Relaxed structures: Fm-3m Pt(100) on P-43m Cu3NbSe4(100)

8 cells of Pt(100) on 2 of Cu3NbSe4(100), with [010] along [011]; the film is strained by +1.0% and +1.0% in the plane and −1.7% along its normal. The learned potential PET-MAD placed the film on the substrate, for up to three pairs of terminations. DFT then relaxed up to 6 Å on each side of the interface, with the rest of the substrate held and the rest of the film rigid, and the same atoms of each slab alone.

The interface (Cu24Nb8Pt48Se32), relaxed in r2SCAN+rVV10:
112
Lattice="5.6223 5.6223 0 -5.6223 5.6223 0 0 0 46.08" pbc="T T F"
Cu 2.804 2.813 6.929
Se -1.383 4.239 8.043
Se 1.382 7.003 8.04
Se 1.373 1.376 8.064
Se -1.377 9.865 8.063
Nb 2.81 8.432 9.374
Nb 2.809 2.81 9.513
Cu -0.012 2.856 9.466
Cu -2.77 5.608 9.464
Cu 2.76 5.633 9.465
Cu 0.01 8.381 9.465
Se 4.21 7.029 10.835
Se 1.406 9.831 10.835
Se 1.393 4.223 10.901
Se -1.401 7.014 10.899
Cu -2.811 2.811 12.257
Cu 2.811 2.811 12.257
Se 1.397 1.397 13.654
Se -1.397 4.226 13.654
Se 4.226 4.226 13.654
Se 1.397 7.019 13.654
Nb -2.811 2.811 15.069
Cu 0 2.811 15.069
Nb 2.811 2.811 15.069
Cu -2.811 5.622 15.069
Cu 2.811 5.622 15.069
Cu 0 8.433 15.069
Se -1.397 1.397 16.483
Se -4.226 4.226 16.483
Se 1.397 4.226 16.483
Se -1.397 7.019 16.483
Cu -2.811 2.811 17.88
Cu 2.811 2.811 17.88
Se 1.397 1.397 19.276
Se -1.397 4.226 19.276
Se 4.226 4.226 19.276
Se 1.397 7.019 19.276
Nb -2.811 2.811 20.691
Cu 0 2.811 20.691
Nb 2.811 2.811 20.691
Cu -2.811 5.622 20.691
Cu 2.811 5.622 20.691
Cu 0 8.433 20.691
Se -1.397 1.397 22.105
Se -4.226 4.226 22.105
Se 1.397 4.226 22.105
Se -1.397 7.019 22.105
Cu -2.793 8.444 23.515
Cu 2.795 8.43 23.485
Se -1.399 4.182 24.795
Se 4.211 4.222 24.843
Se 1.313 7.099 24.774
Se -4.104 7.039 24.905
Cu 2.683 5.614 25.945
Cu 0.022 2.77 26.07
Cu -2.65 5.645 26.174
Cu 0.029 8.534 26.171
Nb 2.791 8.42 26.339
Nb 2.852 2.855 26.493
Se 4.337 6.702 27.406
Se -4.271 4.457 27.5
Se 1.26 4.459 27.495
Se -1.125 6.932 27.553
Cu -1.06 3.301 28.192
Pt 3.005 4.438 29.368
Pt 2.899 7.247 29.391
Pt -2.764 7.343 29.358
Pt -2.699 4.561 29.534
Pt 0.192 1.583 29.625
Pt 0.205 7.346 29.603
Pt 0.066 10.05 29.57
Pt 0.205 4.629 29.746
Pt -1.256 3.08 31.485
Pt 1.604 3.069 31.483
Pt -4.052 5.906 31.511
Pt -1.292 5.931 31.509
Pt 4.354 5.866 31.474
Pt 1.641 5.95 31.535
Pt -1.28 8.712 31.492
Pt 1.585 8.701 31.491
Pt 0.164 1.688 33.403
Pt -2.641 4.495 33.401
Pt 0.168 4.5 33.401
Pt 2.978 4.5 33.41
Pt -2.656 7.316 33.419
Pt 0.163 7.311 33.408
Pt 2.992 7.318 33.424
Pt 0.162 10.117 33.42
Pt -1.239 3.096 35.311
Pt 1.572 3.096 35.311
Pt -4.05 5.907 35.311
Pt -1.239 5.907 35.311
Pt 1.572 5.907 35.311
Pt 4.383 5.907 35.311
Pt -1.239 8.718 35.311
Pt 1.572 8.718 35.311
Pt 0.168 1.69 37.239
Pt -2.643 4.501 37.239
Pt 0.168 4.501 37.239
Pt 2.979 4.501 37.239
Pt -2.643 7.312 37.239
Pt 0.168 7.312 37.239
Pt 2.979 7.312 37.239
Pt 0.168 10.123 37.239
Pt -1.236 3.098 39.12
Pt 1.575 3.098 39.12
Pt -4.047 5.909 39.12
Pt -1.236 5.909 39.12
Pt 1.575 5.909 39.12
Pt 4.386 5.909 39.12
Pt -1.236 8.72 39.12
Pt 1.575 8.72 39.12

The strained slab of Fm-3m Pt(100) alone (Pt48), relaxed in r2SCAN+rVV10:
48
Lattice="5.6223 5.6223 0 -5.6223 5.6223 0 0 0 23.04" pbc="T T F"
Pt 0.156 1.713 6.797
Pt -2.655 4.524 6.797
Pt 0.156 4.524 6.798
Pt 2.967 4.524 6.798
Pt -2.655 7.335 6.797
Pt 0.156 7.335 6.797
Pt 2.967 7.335 6.797
Pt 0.156 10.146 6.797
Pt -1.25 3.118 8.656
Pt 1.561 3.118 8.657
Pt -4.061 5.929 8.657
Pt -1.25 5.928 8.657
Pt 1.561 5.929 8.657
Pt 4.372 5.929 8.657
Pt -1.25 8.74 8.657
Pt 1.56 8.74 8.657
Pt 0.155 1.712 10.562
Pt -2.657 4.523 10.562
Pt 0.154 4.523 10.562
Pt 2.966 4.523 10.562
Pt -2.656 7.334 10.562
Pt 0.154 7.334 10.562
Pt 2.966 7.335 10.562
Pt 0.154 10.145 10.562
Pt -1.251 3.117 12.482
Pt 1.56 3.117 12.482
Pt -4.062 5.928 12.482
Pt -1.251 5.928 12.482
Pt 1.56 5.928 12.482
Pt 4.371 5.928 12.482
Pt -1.251 8.739 12.482
Pt 1.56 8.739 12.482
Pt 0.156 1.711 14.41
Pt -2.655 4.522 14.41
Pt 0.156 4.522 14.41
Pt 2.967 4.522 14.41
Pt -2.655 7.334 14.41
Pt 0.156 7.334 14.41
Pt 2.967 7.334 14.41
Pt 0.156 10.145 14.41
Pt -1.249 3.119 16.291
Pt 1.562 3.119 16.291
Pt -4.06 5.93 16.291
Pt -1.249 5.93 16.291
Pt 1.562 5.93 16.291
Pt 4.374 5.93 16.291
Pt -1.249 8.741 16.291
Pt 1.562 8.741 16.291
